Relaxed structures from a DFT study of interstitial H in amorphous In-Ga-Zn oxide (In:Ga:Zn = 2:1:1)

They can include metastable forms and reference structures, such as a clean host or a free molecule. Learned potentials proposed many of the starting structures, and made any amorphous part.

A periodic cell (Ga18HIn36O99Zn18, charge +1), relaxed in r2SCAN:
172
Lattice="12.996 0 0 0 12.996 0 0 0 12.996" pbc="T T T"
In 0.846 6.684 0
O 3.342 1 0.053
O 10.38 2.322 0.107
O 5.647 2.528 0.071
O 5.301 8.415 0.138
Zn 4.217 11.655 0.13
O 2.987 6.197 0.166
O 11.008 12.564 0.269
In 10.459 6.407 0.389
In 7.332 8.599 0.441
O 8.415 12.625 0.457
O 5.622 12.814 0.854
In 12.076 3.55 0.964
In 4.829 6.669 1.136
O 9.036 7.709 1.094
Ga 9.764 0.778 1.17
Zn 8.711 3.803 1.236
O 1.15 10.361 1.162
Zn 5.901 3.93 1.427
Zn 2.529 4.423 1.389
Ga 2.592 9.006 1.421
O 0.604 5.019 1.501
O 8.209 1.964 1.578
O 1.083 0.358 1.849
O 10.406 4.703 1.776
O 3.744 10.625 1.813
Zn 7.116 11.983 1.845
In 4.314 1.225 1.901
O 1.183 7.775 1.865
O 7.145 10.101 1.919
O 11.54 7.325 2.046
O 6.483 7.462 2.327
O 10.941 10.182 2.333
O 2.814 2.845 2.54
O 4.244 5.156 2.459
O 3.801 8.054 2.505
In 12.835 9.336 2.515
O 7.396 4.515 2.594
In 5.364 9.435 2.728
In 2.115 11.75 2.658
O 12.19 2.475 2.798
In 9.852 8.417 2.807
O 10.158 0.42 2.975
O 5.522 2.517 2.982
In 0.103 6.335 3.186
In 1.146 1.885 3.358
Ga 7.197 6.167 3.379
Zn 10.866 11.687 3.445
In 7.458 1.958 3.534
O 3.339 0.281 3.616
Ga 10.091 4.943 3.581
O 7.001 12.848 3.582
Zn 4.176 3.652 3.789
O 0.824 10.729 3.84
Ga 10.852 1.886 3.887
O 9.002 6.421 3.898
Zn 3.64 6.538 3.9
O 9.557 3.239 4.177
O 11.688 5.279 4.384
O 1.788 6.101 4.401
O 12.802 8.184 4.465
O 9.602 9.07 4.713
O 5.759 10.094 4.664
O 6.4 6.557 5.029
Ga 6.686 11.691 4.969
O 0.927 3.148 5.082
H 8.776 10.459 5.091
O 1.009 0.57 5.199
O 11.419 11.378 5.305
Ga 2.921 0.432 5.447
O 4.148 4.664 5.38
O 3.604 7.834 5.359
O 10.979 1.374 5.646
O 7.389 2.314 5.559
Zn 8.817 7.447 5.628
O 8.405 11.233 5.611
In 0.543 11.552 5.741
In 11.442 9.18 5.783
In 2.04 4.638 5.903
In 1.552 7.856 5.864
In 5.49 8.397 5.939
O 2.734 11.662 5.991
Zn 12.868 2 6.227
Ga 11.696 5.598 6.201
O 5.722 12.498 6.318
In 9.215 3.103 6.418
Zn 10.368 12.665 6.379
In 6.004 5.073 6.484
O 10.623 7.099 6.458
O 3.715 1.553 6.692
In 5.853 1.599 6.737
O 0.382 6.102 6.722
O 7.585 8.617 6.656
O 0.531 9.583 6.709
O 11.057 4.113 7.039
O 8.089 4.845 6.974
Zn 8.642 10.336 7.427
In 4.22 11.434 7.391
O 4.658 9.379 7.657
O 10.536 9.604 7.708
O 5.476 3.529 7.802
O 2.299 4.534 7.937
O 5.87 6.768 7.947
O 2.167 7.617 8.015
O 12.768 11.971 8.004
O 9.473 12.132 8.001
O 12.766 1.974 8.123
O 9.744 2.206 8.223
Zn 10.571 7.725 8.275
Ga 7.248 7.95 8.33
O 7.049 1.376 8.456
In 3.549 3.079 8.637
In 1.143 10.345 8.572
Ga 11.362 3.119 8.702
Zn 8.542 5.256 8.784
In 0.999 6.028 8.774
Ga 3.59 8.409 8.821
O 2.442 12.134 8.752
In 0.929 0.572 9.117
O 8.823 7.247 9.061
In 11.097 11.179 9.126
O 5.142 11.696 9.238
O 7.637 9.52 9.261
In 8.837 0.729 9.392
O 12.585 4.505 9.531
O 12.063 7.188 9.466
Zn 5.8 0.406 9.598
Zn 6.645 3.054 9.553
Zn 5.35 5.911 9.624
O 9.939 4.655 9.947
O 2.659 9.663 9.867
O 4.93 2.023 10.03
O 2.102 2.213 10.014
O 7.014 4.913 10.088
O 12.821 10.076 10.198
O 4.131 4.594 10.294
O 4.423 7.581 10.284
Zn 3.446 11.479 10.343
O 11.139 2.516 10.535
Ga 11.354 5.699 10.52
O 10.295 9.711 10.632
In 6.63 10.77 10.564
O 10.247 12.58 10.561
Ga 8.85 8.392 10.732
Ga 11.784 8.538 10.831
O 7.239 12.742 10.834
O 1.424 5.856 10.91
O 8.165 2.231 11.005
In 0.765 3.558 11.024
O 0.276 12.984 11.039
Ga 9.623 3.333 11.351
O 10.373 7.242 11.408
Ga 3.109 5.401 11.53
O 7.522 7.383 11.585
O 4.866 10.516 11.595
In 11.551 0.914 11.742
Ga 4.238 8.764 11.703
In 3.992 2.503 11.773
Ga 7.341 5.563 11.822
O 8.101 9.946 11.947
In 1.129 10.101 11.977
O 2.479 11.71 12.053
In 9.627 11.353 12.206
O 11.981 5.257 12.292
O 12.84 8.392 12.307
O 2.502 3.789 12.396
O 8.88 4.724 12.501
In 7.065 1.065 12.604
O 0.152 2.299 12.608
O 2.629 8.736 12.562
In 1.386 0.469 12.788
O 5.938 5.314 12.96

A periodic cell (Ga18HIn36O99Zn18, charge +1), relaxed in HSE06:
172
Lattice="12.996 0 0 0 12.996 0 0 0 12.996" pbc="T T T"
In 0.826 6.652 0.03
O 3.324 1 0.051
O 10.374 2.301 0.134
O 5.663 2.497 0.089
O 5.311 8.375 0.125
Zn 4.227 11.627 0.079
O 2.964 6.221 0.158
O 10.955 12.544 0.256
In 10.452 6.388 0.44
In 7.328 8.586 0.459
O 8.386 12.62 0.462
O 5.605 12.808 0.82
In 12.065 3.545 0.975
In 4.817 6.649 1.139
O 9.106 7.811 1.073
O 1.155 10.338 1.127
Ga 9.756 0.754 1.199
Zn 8.722 3.76 1.267
Zn 2.524 4.404 1.415
Ga 2.601 8.975 1.397
Zn 5.885 3.915 1.453
O 0.6 5.013 1.522
O 8.22 1.93 1.631
O 3.76 10.581 1.745
O 1.083 0.339 1.823
O 10.401 4.693 1.803
Zn 7.073 11.98 1.84
In 4.328 1.213 1.881
O 1.18 7.771 1.865
O 7.104 10.098 1.888
O 11.554 7.298 2.068
O 6.504 7.434 2.289
O 4.226 5.122 2.443
O 11.013 10.193 2.402
O 2.815 2.798 2.543
O 3.808 8.027 2.495
In 12.885 9.34 2.537
O 7.396 4.505 2.579
In 2.163 11.741 2.555
In 5.348 9.412 2.707
O 12.194 2.469 2.792
In 9.916 8.436 2.809
O 10.171 0.418 3.001
O 5.517 2.489 2.993
In 0.116 6.341 3.213
In 1.136 1.865 3.332
Ga 7.179 6.143 3.378
O 3.424 0.185 3.538
Zn 10.845 11.692 3.526
In 7.433 1.902 3.553
Ga 10.096 4.936 3.61
O 6.996 12.813 3.59
Zn 4.164 3.622 3.802
O 1.033 10.62 3.789
Ga 10.88 1.876 3.917
O 8.976 6.393 3.918
Zn 3.671 6.507 3.943
O 9.604 3.237 4.243
O 11.682 5.32 4.408
O 1.786 6.102 4.417
O 12.82 8.203 4.507
O 5.711 10.075 4.629
O 9.668 9.059 4.705
O 6.22 6.475 4.934
O 0.99 3.135 5.049
Ga 6.675 11.643 4.962
O 1.099 0.531 5.12
H 8.723 10.338 5.112
O 11.56 11.37 5.32
Ga 3.007 0.402 5.356
O 4.114 4.647 5.388
O 3.579 7.844 5.364
O 11.175 1.361 5.633
O 7.385 2.334 5.553
Zn 8.883 7.446 5.616
O 8.346 11.118 5.6
In 0.691 11.487 5.607
In 11.464 9.214 5.82
In 2.039 4.635 5.903
In 1.555 7.846 5.89
In 5.467 8.38 5.903
O 2.804 11.664 5.985
Zn 12.977 2.009 6.21
Ga 11.691 5.625 6.226
O 5.769 12.475 6.331
In 9.168 3.175 6.436
In 5.967 5.102 6.501
O 10.644 7.132 6.509
O 7.533 8.48 6.528
O 3.78 1.55 6.553
Zn 10.857 12.73 6.633
In 5.865 1.593 6.723
O 0.381 6.092 6.738
O 0.575 9.629 6.725
O 8.043 4.879 7.015
O 11.007 4.17 7.069
Zn 8.642 10.509 7.445
In 4.266 11.417 7.37
O 4.638 9.374 7.629
O 10.528 9.646 7.72
O 5.453 3.535 7.798
O 2.242 4.484 7.932
O 5.891 6.79 7.957
O 2.186 7.54 8.01
O 12.605 12.059 8.045
O 9.566 12.219 8.002
O 12.765 2.01 8.105
O 9.737 2.225 8.183
Zn 10.533 7.785 8.312
Ga 7.228 8.062 8.268
O 7.039 1.393 8.455
In 1.064 10.464 8.569
Ga 11.348 3.128 8.685
In 3.561 3.156 8.7
O 2.333 12.193 8.735
Zn 8.501 5.348 8.822
In 0.99 5.997 8.779
Ga 3.545 8.44 8.798
O 7.504 9.758 8.963
In 0.879 0.631 9.142
O 8.76 7.378 9.128
In 11.045 11.162 9.207
O 5.051 11.771 9.238
In 8.845 0.763 9.368
Zn 6.625 3.08 9.536
O 12.031 7.178 9.487
Zn 5.797 0.443 9.607
O 12.557 4.488 9.562
Zn 5.357 5.979 9.636
O 2.593 9.702 9.793
O 2.095 2.244 10.021
O 9.9 4.699 9.977
O 4.918 2.061 10.056
O 6.995 4.927 10.112
O 4.429 7.649 10.248
O 12.804 10.099 10.221
O 4.118 4.661 10.274
Zn 3.383 11.497 10.302
O 11.054 2.485 10.51
Ga 11.355 5.682 10.548
In 6.603 10.779 10.483
O 10.184 12.576 10.591
O 10.296 9.663 10.667
Ga 11.813 8.527 10.839
O 7.211 12.731 10.828
O 1.404 5.792 10.916
Ga 8.914 8.292 10.867
O 8.141 2.219 11
In 0.785 3.57 11.038
O 0.237 0.048 11.053
Ga 9.581 3.341 11.336
Ga 3.101 5.395 11.55
O 10.404 7.216 11.47
O 4.874 10.504 11.547
O 7.546 7.327 11.668
Ga 4.266 8.763 11.702
In 11.502 0.925 11.761
In 4.01 2.494 11.812
Ga 7.308 5.513 11.862
O 8.067 9.899 11.862
In 1.149 10.084 11.968
O 2.457 11.723 12.026
In 9.551 11.357 12.198
O 11.964 5.251 12.33
O 12.892 8.356 12.281
O 2.542 3.784 12.417
O 8.851 4.684 12.528
O 2.654 8.751 12.538
In 7.059 1.041 12.588
O 0.135 2.33 12.598
In 1.374 0.489 12.769
O 5.876 5.274 12.955

A periodic cell (Ga18HIn36O99Zn18, charge +1), relaxed in r2SCAN:
172
Lattice="12.996 0 0 0 12.996 0 0 0 12.996" pbc="T T T"
O 3.356 1.002 0.011
O 5.665 2.516 0.05
O 10.379 2.311 0.098
O 2.994 6.217 0.14
O 5.32 8.42 0.11
Zn 4.199 11.671 0.106
O 11 12.555 0.283
In 10.476 6.467 0.413
In 7.353 8.596 0.497
O 8.404 12.633 0.491
In 12.088 3.562 0.935
O 5.611 12.804 0.867
In 4.839 6.679 1.105
O 1.125 10.368 1.129
Ga 9.768 0.774 1.196
Zn 8.736 3.787 1.218
O 9.031 7.686 1.214
Zn 5.908 3.925 1.402
Zn 2.541 4.433 1.362
Ga 2.58 9.022 1.388
O 0.623 5.025 1.479
O 8.229 1.964 1.601
O 10.423 4.718 1.745
O 1.101 0.381 1.814
O 1.185 7.779 1.829
O 3.735 10.633 1.788
In 4.311 1.234 1.877
Zn 7.107 11.998 1.881
O 7.118 10.116 1.953
O 11.548 7.344 2.1
O 6.471 7.466 2.326
O 4.246 5.173 2.439
O 10.915 10.162 2.411
O 2.826 2.849 2.503
O 3.8 8.074 2.463
In 12.82 9.328 2.48
O 7.411 4.512 2.556
In 2.12 11.77 2.608
In 5.341 9.457 2.75
O 12.217 2.482 2.765
O 5.523 2.532 2.95
In 9.843 8.391 2.936
O 10.176 0.413 3
In 0.156 6.329 3.169
In 1.173 1.884 3.35
Ga 7.211 6.159 3.342
In 7.456 2.016 3.541
Ga 10.135 4.937 3.546
Zn 10.811 11.665 3.534
O 3.349 0.295 3.604
O 7.011 12.893 3.61
Zn 4.171 3.66 3.758
Zn 3.663 6.558 3.842
O 0.914 10.66 3.794
Ga 10.902 1.88 3.875
O 9.011 6.374 3.935
O 9.581 3.233 4.151
O 11.727 5.272 4.354
O 1.84 6.093 4.385
O 12.894 8.156 4.46
O 5.8 10.112 4.694
O 9.698 9.062 4.836
O 0.975 3.197 5.035
O 6.351 6.491 4.963
Ga 6.551 11.795 4.996
O 1.063 0.595 5.195
O 3.645 7.859 5.29
O 11.514 11.39 5.327
O 4.171 4.6 5.388
Ga 2.996 0.45 5.457
O 11.109 1.484 5.641
O 7.321 2.507 5.555
In 0.636 11.534 5.647
In 11.578 9.127 5.783
In 2.096 4.647 5.905
Zn 8.77 6.859 5.871
In 1.62 7.845 5.851
In 5.515 8.36 5.921
O 8.095 11.524 6.008
O 2.75 11.672 5.98
Zn 12.955 2.117 6.226
Ga 11.768 5.587 6.17
O 5.422 12.65 6.18
In 9.246 3.174 6.349
In 6.005 5.051 6.446
Zn 8.876 9.857 6.427
O 10.677 7.05 6.474
O 7.599 8.377 6.601
Zn 10.98 12.819 6.626
O 3.663 1.671 6.708
In 5.823 1.671 6.735
O 0.436 6.097 6.702
O 0.589 9.591 6.703
H 8.406 12.108 6.742
O 8.195 5.075 6.851
O 11.1 4.125 7.005
In 4.186 11.394 7.404
O 4.675 9.352 7.636
O 10.501 9.593 7.612
O 5.529 3.566 7.83
O 2.28 4.496 7.946
O 5.845 6.732 7.914
O 9.637 12.409 7.925
O 2.233 7.537 7.963
O 12.63 12.021 7.973
O 12.672 1.966 8.103
O 9.598 2.434 8.232
Zn 10.56 7.734 8.271
Ga 7.22 7.922 8.341
O 7.039 1.317 8.412
In 3.545 3.044 8.608
In 1.056 10.412 8.573
Ga 11.313 3.176 8.704
O 2.365 12.155 8.736
Zn 8.559 5.247 8.779
In 1 6.021 8.763
Ga 3.582 8.401 8.806
O 8.828 7.219 9.036
In 0.861 0.599 9.11
In 10.918 11.143 9.083
O 5.11 11.679 9.227
In 8.883 0.808 9.36
O 12.572 4.497 9.549
O 12.061 7.192 9.463
O 7.427 9.269 9.528
Zn 5.806 0.379 9.576
Zn 6.656 3.023 9.566
Zn 5.333 5.873 9.578
O 2.616 9.671 9.79
O 9.96 4.658 9.948
O 4.922 2.002 9.992
O 2.083 2.2 9.992
O 7.027 4.913 10.062
O 12.757 10.103 10.192
O 4.139 4.562 10.287
O 4.368 7.541 10.285
Zn 3.402 11.475 10.32
O 11.026 2.424 10.473
Ga 11.351 5.721 10.541
O 10.225 9.67 10.561
In 6.6 10.764 10.62
O 10.175 12.552 10.583
Ga 8.768 8.373 10.725
Ga 11.742 8.55 10.818
O 1.44 5.851 10.889
O 7.192 12.732 10.855
O 8.122 2.229 10.975
In 0.81 3.578 11.006
O 0.25 12.986 11.03
Ga 9.595 3.32 11.338
O 10.363 7.243 11.422
Ga 3.138 5.423 11.507
O 4.803 10.518 11.583
In 11.521 0.893 11.737
In 4.02 2.521 11.747
O 7.574 7.331 11.705
Ga 4.232 8.748 11.695
Ga 7.328 5.527 11.821
O 8.1 9.956 12.018
In 1.091 10.116 11.959
O 2.447 11.721 12.03
In 9.598 11.357 12.239
O 11.991 5.289 12.305
O 12.81 8.4 12.293
O 2.526 3.799 12.379
O 8.864 4.684 12.484
O 2.606 8.748 12.527
In 7.055 1.036 12.602
O 0.136 2.318 12.556
In 1.391 0.501 12.746
O 5.892 5.283 12.924
In 0.854 6.696 12.961

A periodic cell (Ga18HIn36O99Zn18, charge +1), relaxed in HSE06:
172
Lattice="12.996 0 0 0 12.996 0 0 0 12.996" pbc="T T T"
O 3.34 1.06 0.008
O 5.697 2.526 -0.001
O 10.376 2.318 0.093
O 2.991 6.251 0.108
O 5.337 8.386 0.084
Zn 4.198 11.64 0.1
O 10.944 12.568 0.263
In 10.495 6.502 0.429
In 7.361 8.591 0.492
O 8.367 12.676 0.502
In 12.08 3.582 0.931
O 5.569 12.824 0.86
In 4.838 6.672 1.101
O 1.125 10.364 1.133
Ga 9.754 0.796 1.206
Zn 8.739 3.809 1.247
O 9.054 7.727 1.227
Zn 5.923 3.913 1.379
Zn 2.531 4.423 1.367
Ga 2.584 9.022 1.384
O 0.623 5.04 1.486
O 8.261 1.987 1.662
O 10.428 4.745 1.748
O 1.127 0.386 1.811
O 1.192 7.784 1.839
O 3.734 10.622 1.786
In 4.274 1.233 1.879
O 7.074 10.126 1.904
Zn 7.061 12.008 1.871
O 11.563 7.351 2.117
O 6.47 7.466 2.319
O 4.201 5.184 2.423
O 3.811 8.076 2.447
O 10.964 10.162 2.446
O 2.813 2.836 2.522
O 7.391 4.537 2.549
In 12.85 9.331 2.502
In 2.138 11.774 2.588
In 5.343 9.448 2.743
O 12.219 2.496 2.756
O 5.516 2.527 2.914
In 9.88 8.403 2.942
O 10.204 0.42 2.995
In 0.166 6.342 3.179
Ga 7.211 6.171 3.348
In 1.156 1.888 3.351
In 7.419 1.971 3.543
Zn 10.841 11.681 3.545
O 3.381 0.262 3.596
Ga 10.152 4.957 3.552
O 6.995 12.868 3.617
Zn 4.183 3.675 3.74
Zn 3.634 6.58 3.831
O 0.987 10.636 3.781
Ga 10.904 1.893 3.874
O 9.009 6.377 3.941
O 9.618 3.264 4.179
O 11.739 5.304 4.358
O 1.829 6.095 4.405
O 12.915 8.171 4.488
O 5.815 10.092 4.678
O 9.736 9.069 4.827
O 1.001 3.178 5.046
O 6.34 6.491 4.966
Ga 6.56 11.774 5.01
O 1.089 0.574 5.166
O 3.634 7.872 5.292
O 11.579 11.387 5.329
Ga 3.01 0.449 5.442
O 4.17 4.595 5.385
O 7.341 2.456 5.542
O 11.149 1.46 5.621
In 0.692 11.507 5.609
In 11.596 9.144 5.792
In 2.103 4.641 5.899
Zn 8.773 6.839 5.882
In 1.623 7.839 5.88
In 5.505 8.361 5.912
O 8.119 11.513 5.994
O 2.771 11.687 6.003
Zn 12.958 2.108 6.223
Ga 11.769 5.597 6.177
O 5.458 12.623 6.215
In 9.236 3.205 6.335
Zn 8.877 9.833 6.401
In 5.981 5.067 6.456
O 10.676 7.051 6.484
O 7.59 8.367 6.596
Zn 11.026 12.811 6.644
O 3.7 1.659 6.684
In 5.847 1.655 6.741
O 0.436 6.089 6.716
O 0.611 9.613 6.723
H 8.44 12.088 6.73
O 8.174 5.068 6.855
O 11.097 4.135 7.003
In 4.194 11.389 7.416
O 4.671 9.349 7.622
O 10.507 9.596 7.595
O 5.527 3.555 7.813
O 2.276 4.47 7.931
O 5.846 6.727 7.917
O 9.63 12.423 7.91
O 2.245 7.492 7.962
O 12.576 12.023 8.049
O 12.668 1.961 8.104
O 9.59 2.46 8.199
Zn 10.566 7.744 8.28
Ga 7.218 7.918 8.334
O 7.045 1.312 8.422
In 3.549 3.035 8.596
In 1.019 10.45 8.597
Ga 11.309 3.173 8.698
O 2.322 12.177 8.749
Zn 8.561 5.247 8.795
In 1.001 5.989 8.762
Ga 3.567 8.405 8.79
O 8.823 7.22 9.031
In 0.838 0.611 9.136
In 10.869 11.137 9.08
O 5.082 11.687 9.237
In 8.916 0.842 9.329
O 12.058 7.176 9.477
O 7.402 9.247 9.539
Zn 5.824 0.372 9.584
Zn 6.64 3.019 9.569
O 12.56 4.473 9.574
Zn 5.328 5.879 9.585
O 2.607 9.682 9.741
O 4.906 1.994 9.982
O 2.078 2.214 9.977
O 9.959 4.653 9.974
O 7.019 4.913 10.068
O 12.778 10.098 10.244
O 4.131 4.561 10.282
O 4.352 7.548 10.27
Zn 3.372 11.47 10.318
O 10.952 2.367 10.44
O 10.231 9.63 10.504
Ga 11.35 5.715 10.562
In 6.575 10.741 10.61
O 10.145 12.544 10.573
Ga 8.774 8.364 10.72
Ga 11.755 8.541 10.825
O 1.432 5.816 10.877
O 7.158 12.692 10.885
O 8.109 2.199 10.958
In 0.836 3.578 11.006
O 0.242 0.035 11.059
Ga 9.568 3.302 11.341
O 10.37 7.243 11.44
Ga 3.133 5.424 11.5
O 4.795 10.496 11.575
In 11.503 0.9 11.742
In 4.035 2.54 11.738
O 7.605 7.321 11.723
Ga 4.231 8.73 11.693
Ga 7.325 5.521 11.827
O 8.113 9.953 12.005
In 1.084 10.119 11.985
O 2.437 11.735 12.041
In 9.525 11.412 12.227
O 11.984 5.306 12.33
O 12.823 8.374 12.3
O 2.546 3.808 12.384
O 0.122 2.351 12.549
O 8.833 4.648 12.487
O 2.611 8.777 12.526
In 7.024 1.02 12.572
In 1.395 0.531 12.747
O 5.879 5.286 12.918
In 0.857 6.69 12.975

A periodic cell (Ga18HIn36O99Zn18, charge +1), relaxed in r2SCAN:
172
Lattice="12.996 0 0 0 12.996 0 0 0 12.996" pbc="T T T"
O 5.625 2.511 0.047
O 3.293 1.016 0.118
O 5.321 8.433 0.135
Zn 4.174 11.66 0.124
O 10.401 2.288 0.164
O 2.989 6.246 0.15
O 11.004 12.537 0.264
In 10.471 6.455 0.407
O 8.399 12.626 0.441
In 7.359 8.601 0.501
O 5.593 12.808 0.814
In 12.086 3.543 0.973
In 4.839 6.685 1.121
Ga 9.754 0.737 1.184
Zn 8.755 3.78 1.214
O 8.991 7.617 1.229
O 1.097 10.379 1.176
Zn 5.901 3.919 1.384
Zn 2.519 4.431 1.395
Ga 2.558 9.027 1.415
O 8.176 1.969 1.54
O 0.604 5.037 1.507
O 1.01 0.297 1.827
O 10.44 4.704 1.764
O 3.721 10.643 1.821
Zn 7.089 12.001 1.814
In 4.345 1.204 1.917
O 1.143 7.825 1.853
O 7.124 10.122 1.952
O 11.527 7.345 2.102
O 4.208 5.179 2.446
O 6.462 7.456 2.364
O 3.793 8.085 2.473
O 10.799 10.152 2.55
O 2.747 2.875 2.607
O 7.399 4.49 2.556
In 12.759 9.429 2.558
In 2.093 11.735 2.657
In 5.347 9.465 2.763
O 12.199 2.474 2.859
In 9.816 8.331 2.946
O 10.036 0.377 2.999
O 5.487 2.567 2.954
In 0.144 6.395 3.163
In 1.145 1.773 3.31
Ga 7.231 6.138 3.354
In 7.443 2.036 3.503
O 6.837 12.964 3.494
O 3.247 0.332 3.612
Ga 10.177 4.896 3.572
Zn 4.153 3.685 3.783
Zn 3.632 6.574 3.832
Zn 10.209 11.512 3.771
Ga 10.816 1.798 3.859
O 9.041 6.316 3.929
O 0.885 10.702 3.904
O 9.581 3.219 4.156
O 11.803 5.194 4.389
O 1.819 6.073 4.394
O 12.883 8.161 4.476
H 0.048 3.869 4.676
O 5.859 10.141 4.684
O 9.643 8.852 4.912
Ga 6.795 11.787 4.909
O 6.442 6.524 5.013
O 0.73 3.299 5.1
O 1.006 0.691 5.242
O 8.635 11.588 5.242
O 3.654 7.86 5.288
O 4.164 4.635 5.412
O 11.421 11.306 5.379
Ga 2.93 0.459 5.471
O 7.352 2.464 5.536
O 10.932 1.352 5.635
Zn 8.813 7.078 5.792
In 11.563 9.105 5.81
In 0.499 11.597 5.761
In 1.631 7.886 5.87
In 5.535 8.397 5.906
In 2.116 4.715 5.963
O 2.716 11.712 6.022
Ga 11.768 5.565 6.232
Zn 12.726 1.94 6.295
O 5.742 12.534 6.259
Zn 10.199 12.649 6.289
In 9.235 3.146 6.389
Zn 8.885 10.056 6.407
In 6.045 5.071 6.476
O 10.687 7 6.534
O 7.594 8.56 6.635
O 3.726 1.62 6.666
In 5.87 1.624 6.716
O 0.448 6.099 6.724
O 0.596 9.572 6.736
O 8.21 5.031 6.875
O 11.167 4.017 6.967
In 4.272 11.428 7.354
O 4.667 9.371 7.61
O 10.502 9.589 7.614
O 5.525 3.557 7.814
O 5.883 6.763 7.92
O 2.234 4.43 7.967
O 2.296 7.491 7.963
O 12.772 11.986 7.991
O 9.47 12.219 7.977
O 12.746 1.986 8.181
O 9.672 2.345 8.256
Zn 10.559 7.758 8.301
Ga 7.236 7.986 8.336
O 7.038 1.382 8.438
In 1.124 10.411 8.594
In 3.589 3.084 8.666
Ga 11.345 3.161 8.736
Zn 8.547 5.294 8.773
In 1.016 6.035 8.796
Ga 3.619 8.408 8.803
O 2.448 12.179 8.773
O 8.823 7.252 9.041
In 10.985 11.182 9.019
In 0.927 0.588 9.148
O 5.148 11.682 9.22
In 8.842 0.735 9.341
O 12.586 4.529 9.546
O 12.077 7.215 9.474
Zn 5.798 0.397 9.566
Zn 6.668 3.048 9.58
Zn 5.364 5.928 9.607
O 7.419 9.284 9.568
O 2.651 9.654 9.808
O 9.967 4.683 9.911
O 4.94 2.022 10.037
O 2.126 2.217 10.07
O 7.034 4.929 10.08
O 12.789 10.11 10.205
O 4.136 4.616 10.269
O 4.413 7.58 10.293
Zn 3.441 11.466 10.326
Ga 11.357 5.742 10.538
O 10.233 12.596 10.549
O 11.126 2.538 10.56
O 10.241 9.71 10.558
In 6.614 10.795 10.634
Ga 8.771 8.403 10.735
Ga 11.749 8.578 10.822
O 7.219 12.763 10.833
O 1.444 5.85 10.914
O 0.249 0.008 11.048
O 8.156 2.246 10.979
In 0.78 3.584 11.039
Ga 9.603 3.361 11.305
O 10.366 7.266 11.422
Ga 3.143 5.413 11.536
O 4.816 10.533 11.597
In 11.518 0.916 11.749
O 7.58 7.344 11.711
Ga 4.237 8.765 11.713
In 3.953 2.458 11.774
Ga 7.341 5.545 11.836
O 8.115 9.963 12.029
In 1.083 10.126 11.984
O 2.447 11.722 12.041
In 9.627 11.362 12.178
O 11.994 5.298 12.303
O 12.808 8.411 12.306
O 2.533 3.813 12.418
O 8.893 4.701 12.485
In 7.069 1.078 12.59
O 0.16 2.321 12.614
O 2.611 8.78 12.554
In 1.356 0.465 12.782
O 5.904 5.298 12.938
In 0.846 6.71 12.977
